Relaxed structures: Fd-3m LaNi2(111) on F-43m InSb(111)A

3 cells of LaNi2(111) on 4 of InSb(111)A, with [11-2] along [10-1]; the film is strained by +3.6% and +3.6% in the plane and −3.8% along its normal. The learned potential PET-MAD placed the film on the substrate, for up to three pairs of terminations. DFT then relaxed up to 6 Å on each side of the interface, with the rest of the substrate held and the rest of the film rigid, and the same atoms of each slab alone.

The interface (24 In, 18 La, 36 Ni and 24 Sb atoms), relaxed in r2SCAN+rVV10:
102
Lattice="9.2313 0 0 -4.6157 7.9946 0 0 0 48" pbc="T T F"
Sb 4.703 0.044 7.207
Sb 9.156 0.042 7.211
Sb 6.927 3.902 7.208
In 2.316 0.722 8.498
In 6.93 1.331 8.504
In -0.515 5.628 8.494
In 5.147 5.63 8.5
Sb 2.31 1.347 11.254
Sb 6.924 1.331 11.318
Sb 0.013 5.321 11.255
Sb 4.603 5.32 11.255
In 0 2.665 12.213
In 4.616 2.665 12.213
In -2.308 6.662 12.213
In 2.308 6.662 12.213
Sb 0 2.665 15.039
Sb 4.616 2.665 15.039
Sb -2.308 6.662 15.039
Sb 2.308 6.662 15.039
In 0 0 15.981
In 4.616 0 15.981
In -2.308 3.997 15.981
In 2.308 3.997 15.981
Sb 0 0 18.808
Sb 4.616 0 18.808
Sb -2.308 3.997 18.808
Sb 2.308 3.997 18.808
In 2.308 1.332 19.75
In 6.923 1.332 19.75
In 0 5.33 19.75
In 4.616 5.33 19.75
Sb 2.308 1.332 22.576
Sb 6.923 1.332 22.576
Sb 0 5.33 22.576
Sb 4.616 5.33 22.576
In -2.305 6.678 23.389
In 2.307 6.673 23.398
In 0.001 2.664 23.56
In 4.619 2.636 23.74
Sb -2.892 6.216 26.039
Sb 2.431 6.678 26.186
Sb 0.035 3.046 26.399
Sb 4.826 1.828 26.782
In 2.88 3.909 26.783
In -0.253 6.273 27.161
In 0.165 0.261 27.282
La 6.666 4.202 28.524
Ni 4.078 2.805 29.205
In 2.778 0.057 29.27
La 6.269 0.171 29.292
Sb 3.562 5.484 29.401
La 1.017 2.947 29.518
Ni -0.467 5.775 29.666
Ni -4.515 7.87 29.771
Ni 5.998 2.772 31.153
Ni -0.974 4.005 31.236
Ni 8.233 1.536 31.283
Ni 3.713 1.564 31.348
Ni 1.348 5.522 31.304
Ni 3.571 3.996 31.364
Ni 1.49 0.498 31.543
Ni 3.432 6.937 31.526
Ni -0.788 7.125 31.512
La -3.233 5.628 31.849
La 6.009 0.281 32.861
La 1.392 2.942 32.928
Ni 7.528 2.875 33.316
Ni 2.88 5.512 33.395
Ni 2.993 0.34 33.452
La 4.609 3.089 33.833
La -0.362 5.582 33.794
La -0.049 0.101 33.855
Ni 4.462 0.238 35.382
Ni 2.167 1.566 35.389
Ni 6.776 1.57 35.387
Ni -0.154 2.902 35.382
Ni 2.161 4.235 35.387
Ni 6.782 4.231 35.389
Ni 4.462 5.567 35.382
Ni -2.455 6.9 35.387
Ni 2.167 6.896 35.389
La 9.084 0.232 36.957
La 4.469 2.897 36.957
La -0.147 5.562 36.957
Ni 6.008 0.234 37.387
Ni 1.392 2.898 37.387
Ni 6.008 5.563 37.387
La 2.933 0.232 37.771
La 7.548 2.897 37.771
La 2.933 5.562 37.771
Ni 7.507 0.227 39.391
Ni 5.262 1.53 39.391
Ni 0.649 1.599 39.391
Ni 2.891 2.892 39.391
Ni 0.647 4.195 39.391
Ni 5.265 4.264 39.391
Ni -1.724 5.557 39.391
Ni 0.649 6.929 39.391
Ni 5.262 6.86 39.391
La 2.934 0.229 40.831
La 7.55 2.893 40.831
La 2.934 5.558 40.831

The strained slab of Fd-3m LaNi2(111) alone (18 La and 36 Ni atoms), relaxed in r2SCAN+rVV10:
54
Lattice="9.2313 0 0 -4.6157 7.9946 0 0 0 25.6" pbc="T T F"
La 3.54 5.519 6.905
La -1.854 3.891 7.007
La 1.701 2.156 7.339
Ni 4.545 3.072 7.438
Ni 8.61 0.29 7.634
Ni 0.153 5.631 7.594
La 5.808 0.305 7.959
Ni -1.243 7.049 8.982
Ni 3.504 1.521 9.143
Ni -0.919 1.986 9.115
Ni 1.23 0.266 9.186
Ni 6.127 3.015 9.228
Ni 1.707 5.201 9.159
Ni -0.802 4.383 9.338
Ni 3.658 6.64 9.257
Ni 3.784 4.085 9.386
La -3.214 5.634 10.544
La 1.362 2.891 10.823
Ni 2.759 0.257 11.18
Ni -1.637 3.067 11.237
Ni 2.973 5.442 11.265
La 0.159 6.238 11.285
La 8.431 0.285 11.39
La 4.727 2.5 11.521
Ni 4.442 0.241 13.179
Ni 2.147 1.569 13.187
Ni 6.756 1.573 13.185
Ni -0.173 2.905 13.179
Ni 2.141 4.238 13.185
Ni 6.762 4.234 13.187
Ni 4.442 5.57 13.179
Ni -2.475 6.903 13.185
Ni 2.147 6.899 13.187
La 9.065 0.235 14.755
La 4.449 2.9 14.755
La -0.167 5.565 14.755
Ni 5.988 0.237 15.184
Ni 1.372 2.902 15.184
Ni 5.988 5.566 15.184
La 2.913 0.235 15.569
La 7.529 2.9 15.569
La 2.913 5.565 15.569
Ni 7.487 0.23 17.189
Ni 5.243 1.533 17.189
Ni 0.63 1.603 17.189
Ni 2.871 2.895 17.189
Ni 0.627 4.198 17.189
Ni 5.245 4.267 17.189
Ni -1.744 5.56 17.189
Ni 0.63 6.932 17.189
Ni 5.243 6.863 17.189
La 2.914 0.232 18.628
La 7.53 2.897 18.628
La 2.914 5.561 18.628

The interface (24 In, 18 La, 36 Ni and 24 Sb atoms), relaxed in r2SCAN+rVV10:
102
Lattice="9.2313 0 0 -4.6157 7.9946 0 0 0 50.4" pbc="T T F"
In 9.188 0.015 7.659
Sb -2.288 3.994 10.192
Sb 2.289 3.996 10.197
Sb 0.003 7.962 10.193
Sb 4.62 7.984 10.597
In -0.002 5.319 11.24
In 2.422 1.385 11.255
In 6.815 1.385 11.254
In 4.617 5.19 11.252
Sb 2.308 1.332 14.107
Sb 6.923 1.332 14.107
Sb 0 5.33 14.107
Sb 4.616 5.33 14.107
In 0 2.665 15.049
In 4.616 2.665 15.049
In -2.308 6.662 15.049
In 2.308 6.662 15.049
Sb 0 2.665 17.876
Sb 4.616 2.665 17.876
Sb -2.308 6.662 17.876
Sb 2.308 6.662 17.876
In 0 0 18.818
In 4.616 0 18.818
In -2.308 3.997 18.818
In 2.308 3.997 18.818
Sb 0 0 21.645
Sb 4.616 0 21.645
Sb -2.308 3.997 21.645
Sb 2.308 3.997 21.645
In 2.308 1.332 22.587
In 6.923 1.332 22.587
In 0 5.33 22.587
In 4.616 5.33 22.587
Sb -0.004 5.415 25.323
Sb 6.878 1.49 25.396
Sb 2.327 1.238 25.549
Sb 4.624 5.28 25.503
In 2.343 6.773 26.148
In 0.022 2.762 26.161
In 4.55 2.66 26.624
In -2.301 6.538 26.589
In 0.87 7.455 28.406
Sb -0.008 3.335 29.022
Sb -1.451 5.853 29.418
Sb 4.754 2.089 29.495
Sb 3.349 6.556 29.671
La 1.517 0.592 30.265
In 7.437 2.008 30.934
In 1.999 4.253 30.949
Ni -0.686 4.43 31.492
La 5.342 4.735 31.509
Ni 3.385 2.14 31.644
La 0.609 7.438 31.663
Ni 3.872 7.787 31.808
Ni 2.991 0.417 33.244
Ni 7.192 3.368 33.274
Ni 3.026 3.79 33.336
Ni 0.87 5.014 33.289
Ni -1.573 5.929 33.315
Ni -3.67 7.167 33.268
Ni 7.165 0.928 33.374
La 0.621 2.178 33.389
Ni 3.029 6.23 33.448
Ni 5.05 2.127 33.457
La 5.238 4.794 34.98
La 0.618 7.425 35.015
Ni -2.39 7.361 35.345
Ni 6.678 2.155 35.404
Ni 2.192 4.87 35.394
La 3.361 2.124 35.699
La -0.759 4.504 35.712
La 3.888 7.774 35.69
Ni 1.399 0.791 37.368
Ni 6.009 0.796 37.366
Ni -0.921 2.128 37.36
Ni 1.393 3.461 37.366
Ni 6.015 3.456 37.368
Ni 3.695 4.793 37.36
Ni -3.222 6.125 37.366
Ni 1.399 6.121 37.368
Ni -0.921 7.458 37.36
La 3.702 2.123 38.935
La -0.914 4.787 38.935
La 3.702 7.452 38.935
Ni 0.625 2.124 39.365
Ni 5.241 4.789 39.365
Ni 0.625 7.454 39.365
La 6.781 2.122 39.75
La 2.166 4.787 39.75
La -2.45 7.452 39.75
Ni -0.118 0.825 41.369
Ni 4.495 0.756 41.369
Ni 2.124 2.117 41.37
Ni -0.12 3.421 41.369
Ni 4.498 3.49 41.369
Ni -2.491 4.782 41.37
Ni 4.495 6.085 41.369
Ni -0.118 6.155 41.369
Ni 2.124 7.447 41.37
La 6.783 2.119 42.809
La 2.167 4.784 42.809
La -2.449 7.449 42.809

The interface (24 In, 18 La, 36 Ni and 24 Sb atoms), relaxed in r2SCAN+rVV10:
102
Lattice="9.2313 0 0 -4.6157 7.9946 0 0 0 48" pbc="T T F"
Sb 4.703 0.044 7.021
Sb 9.156 0.042 7.025
Sb 6.927 3.902 7.022
In 2.316 0.722 8.312
In 6.93 1.331 8.318
In -0.515 5.628 8.308
In 5.147 5.63 8.315
Sb 2.31 1.347 11.068
Sb 6.924 1.331 11.132
Sb 0.013 5.321 11.069
Sb 4.603 5.32 11.069
In 0 2.665 12.027
In 4.616 2.665 12.027
In -2.308 6.662 12.027
In 2.308 6.662 12.027
Sb 0 2.665 14.853
Sb 4.616 2.665 14.853
Sb -2.308 6.662 14.853
Sb 2.308 6.662 14.853
In 0 0 15.795
In 4.616 0 15.795
In -2.308 3.997 15.795
In 2.308 3.997 15.795
Sb 0 0 18.622
Sb 4.616 0 18.622
Sb -2.308 3.997 18.622
Sb 2.308 3.997 18.622
In 2.308 1.332 19.564
In 6.923 1.332 19.564
In 0 5.33 19.564
In 4.616 5.33 19.564
Sb 2.308 1.332 22.39
Sb 6.923 1.332 22.39
Sb 0 5.33 22.39
Sb 4.616 5.33 22.39
In -2.305 6.658 23.243
In -0.014 2.66 23.303
In 2.306 6.673 23.335
In 4.62 2.674 23.36
Sb -2.018 6.517 26.037
Sb -0.05 2.302 26.09
Sb 4.692 2.924 26.216
Sb 2.195 6.681 26.155
In 2.05 3.95 26.997
In 4.781 7.552 27.127
In 4.559 0.252 27.269
In -1.936 3.951 27.462
La 7.182 0.713 29.156
La -2.187 6.885 29.378
La 4.466 3.621 29.581
Sb 1.063 3.965 29.768
Ni -1.426 3.917 30.005
Ni 2.598 2.516 31.307
Ni 2.635 5.318 31.308
Ni 4.612 1.041 31.448
Ni 6.523 2.537 31.419
Ni 6.979 0.004 31.519
Ni -2.738 5.173 31.519
Ni 4.616 6.756 31.493
Ni -2.276 7.894 31.619
La 0.121 1.673 32.1
La 0.171 6.218 32.193
La 4.484 3.908 33.023
Ni 6.135 1.251 33.433
Ni 1.603 3.934 33.417
Ni -3.09 6.581 33.462
La 3.133 1.025 33.915
La -1.556 3.923 33.871
La 3.174 6.854 33.892
Ni 7.717 1.262 35.4
Ni 0.8 2.595 35.405
Ni 5.422 2.59 35.407
Ni 3.102 3.927 35.4
Ni 0.806 5.255 35.407
Ni 5.416 5.26 35.405
Ni -1.514 6.592 35.4
Ni -3.809 7.92 35.407
Ni 0.8 7.924 35.405
La 3.111 1.256 36.989
La -1.504 3.921 36.989
La 3.111 6.586 36.989
Ni 0.031 1.257 37.351
Ni 4.647 3.922 37.351
Ni 0.031 6.587 37.351
La 6.188 1.255 37.887
La 1.572 3.92 37.887
La -3.044 6.585 37.887
Ni 8.558 0.039 39.39
Ni 1.44 1.257 39.391
Ni -0.675 2.482 39.392
Ni 3.943 2.704 39.39
Ni 6.055 3.922 39.391
Ni 3.941 5.147 39.392
Ni -0.673 5.369 39.39
Ni 1.44 6.587 39.391
Ni -0.675 7.811 39.392
Ni 3.109 1.269 41.001
Ni -1.507 3.934 41.001
Ni 3.108 6.598 41.001
La 6.189 1.262 41.094
La 1.573 3.926 41.094
La -3.042 6.591 41.094

The strained slab of Fd-3m LaNi2(111) alone (18 La and 36 Ni atoms), relaxed in r2SCAN+rVV10:
54
Lattice="9.2313 0 0 -4.6157 7.9946 0 0 0 25.6" pbc="T T F"
La 3.542 2.556 7.018
La -3.609 6.277 7.004
La -0.742 2.059 7.202
La 0.375 6.546 7.881
Ni -2.342 7.891 8.733
Ni 7.116 0.24 8.793
Ni 4.861 1.252 8.829
Ni 2.482 4.902 8.753
Ni 2.109 2.415 8.928
Ni 6.86 2.762 8.905
Ni 0.136 3.909 8.86
Ni -2.192 5.288 8.883
Ni 4.414 6.636 9.024
La 4.623 3.872 10.346
La 0.039 1.252 10.527
Ni 6.287 1.365 10.899
Ni 1.667 3.812 10.897
Ni -3.207 6.548 10.874
La 3.41 0.613 11.123
La 2.497 6.549 11.127
La -1.247 4.405 11.23
Ni 7.722 1.241 12.877
Ni 0.805 2.573 12.882
Ni 5.427 2.569 12.884
Ni 3.107 3.906 12.877
Ni 0.811 5.234 12.884
Ni 5.421 5.238 12.882
Ni -1.509 6.57 12.877
Ni -3.804 7.899 12.884
Ni 0.805 7.903 12.882
La 3.117 1.235 14.465
La -1.499 3.9 14.465
La 3.117 6.564 14.465
Ni 0.036 1.236 14.827
Ni 4.652 3.901 14.827
Ni 0.036 6.566 14.827
La 6.193 1.233 15.363
La 1.577 3.898 15.363
La -3.039 6.563 15.363
Ni 8.564 0.017 16.866
Ni 1.445 1.236 16.867
Ni -0.67 2.46 16.869
Ni 3.948 2.682 16.866
Ni 6.06 3.901 16.867
Ni 3.946 5.125 16.869
Ni -0.668 5.347 16.866
Ni 1.445 6.566 16.867
Ni -0.67 7.79 16.869
Ni 3.114 1.247 18.477
Ni -1.502 3.912 18.477
Ni 3.114 6.577 18.477
La 6.194 1.24 18.57
La 1.578 3.905 18.57
La -3.037 6.57 18.57
